Relaxed crystal structures

TlZn3GaO6 (R3m), relaxed in r2SCAN+rVV10:
{"group": "R3m", "cell": {"a": 3.322, "c": 41.492}, "sites": [["Tl", "3a", 0, 0, 0], ["Zn", "3a", 0, 0, 0.1364], ["Zn", "3a", 0, 0, 0.258], ["Zn", "3a", 0, 0, 0.742], ["Ga", "3a", 0, 0, 0.8637], ["O", "3a", 0, 0, 0.089], ["O", "3a", 0, 0, 0.1968], ["O", "3a", 0, 0, 0.3047], ["O", "3a", 0, 0, 0.6951], ["O", "3a", 0, 0, 0.8166], ["O", "3a", 0, 0, 0.9106]]}

ZnInGaS4 (R3m), relaxed in r2SCAN+rVV10:
{"group": "R3m", "cell": {"a": 3.784, "c": 35.984}, "sites": [["In", "3a", 0, 0, 0], ["Ga", "3a", 0, 0, 0.2275], ["Zn", "3a", 0, 0, 0.7739], ["S", "3a", 0, 0, 0.29], ["S", "3a", 0, 0, 0.1235], ["S", "3a", 0, 0, 0.8702], ["S", "3a", 0, 0, 0.7027]]}

LiZnGaP2 (P-4m2), relaxed in r2SCAN+rVV10:
{"group": "P-4m2", "cell": {"a": 3.906, "c": 5.633}, "sites": [["Ga", "1a", 0, 0, 0], ["Zn", "1c", 0.5, 0.5, 0.5], ["Li", "1d", 0, 0, 0.5], ["P", "2g", 0, 0.5, 0.2452]]}

ZnGaZrN3 (R3m), relaxed in r2SCAN:
{"group": "R3m", "cell": {"a": 3.252, "c": 23.588}, "sites": [["Zr", "3a", 0, 0, 0], ["Zn", "3a", 0, 0, 0.7674], ["Ga", "3a", 0, 0, 0.5411], ["N", "3a", 0, 0, 0.3904], ["N", "3a", 0, 0, 0.8501], ["N", "3a", 0, 0, 0.624]]}

ZnGaZrN3 (R3m), relaxed in r2SCAN+rVV10:
{"group": "R3m", "cell": {"a": 3.245, "c": 23.53}, "sites": [["Zr", "3a", 0, 0, 0], ["Zn", "3a", 0, 0, 0.7674], ["Ga", "3a", 0, 0, 0.541], ["N", "3a", 0, 0, 0.3905], ["N", "3a", 0, 0, 0.85], ["N", "3a", 0, 0, 0.6239]]}

ZnGaHfN3 (R3m), relaxed in r2SCAN:
{"group": "R3m", "cell": {"a": 3.228, "c": 23.622}, "sites": [["Hf", "3a", 0, 0, 0], ["Zn", "3a", 0, 0, 0.7676], ["Ga", "3a", 0, 0, 0.5415], ["N", "3a", 0, 0, 0.3896], ["N", "3a", 0, 0, 0.8498], ["N", "3a", 0, 0, 0.6243]]}

Zn2GaZr2N5 (R3m), relaxed in r2SCAN+rVV10:
{"group": "R3m", "cell": {"a": 3.256, "c": 39.294}, "sites": [["Zr", "3a", 0, 0, 0], ["Zr", "3a", 0, 0, 0.8657], ["Zn", "3a", 0, 0, 0.7268], ["Zn", "3a", 0, 0, 0.5925], ["Ga", "3a", 0, 0, 0.4573], ["N", "3a", 0, 0, 0.3677], ["N", "3a", 0, 0, 0.7764], ["N", "3a", 0, 0, 0.5071], ["N", "3a", 0, 0, 0.2334], ["N", "3a", 0, 0, 0.6414]]}

Zn2GaHf2N5 (R3m), relaxed in r2SCAN:
{"group": "R3m", "cell": {"a": 3.236, "c": 39.454}, "sites": [["Hf", "3a", 0, 0, 0], ["Hf", "3a", 0, 0, 0.8659], ["Zn", "3a", 0, 0, 0.727], ["Zn", "3a", 0, 0, 0.5929], ["Ga", "3a", 0, 0, 0.4577], ["N", "3a", 0, 0, 0.3672], ["N", "3a", 0, 0, 0.7764], ["N", "3a", 0, 0, 0.5074], ["N", "3a", 0, 0, 0.2331], ["N", "3a", 0, 0, 0.6416]]}

Zn2GaHf2N5 (R3m), relaxed in r2SCAN+rVV10:
{"group": "R3m", "cell": {"a": 3.228, "c": 39.353}, "sites": [["Hf", "3a", 0, 0, 0], ["Hf", "3a", 0, 0, 0.8659], ["Zn", "3a", 0, 0, 0.7269], ["Zn", "3a", 0, 0, 0.5928], ["Ga", "3a", 0, 0, 0.4576], ["N", "3a", 0, 0, 0.3673], ["N", "3a", 0, 0, 0.7763], ["N", "3a", 0, 0, 0.5074], ["N", "3a", 0, 0, 0.2331], ["N", "3a", 0, 0, 0.6415]]}

ZnGaTiN3 (R3m), relaxed in r2SCAN:
{"group": "R3m", "cell": {"a": 3.106, "c": 23.416}, "sites": [["Ti", "3a", 0, 0, 0], ["Zn", "3a", 0, 0, 0.7661], ["Ga", "3a", 0, 0, 0.543], ["N", "3a", 0, 0, 0.3867], ["N", "3a", 0, 0, 0.8489], ["N", "3a", 0, 0, 0.6267]]}
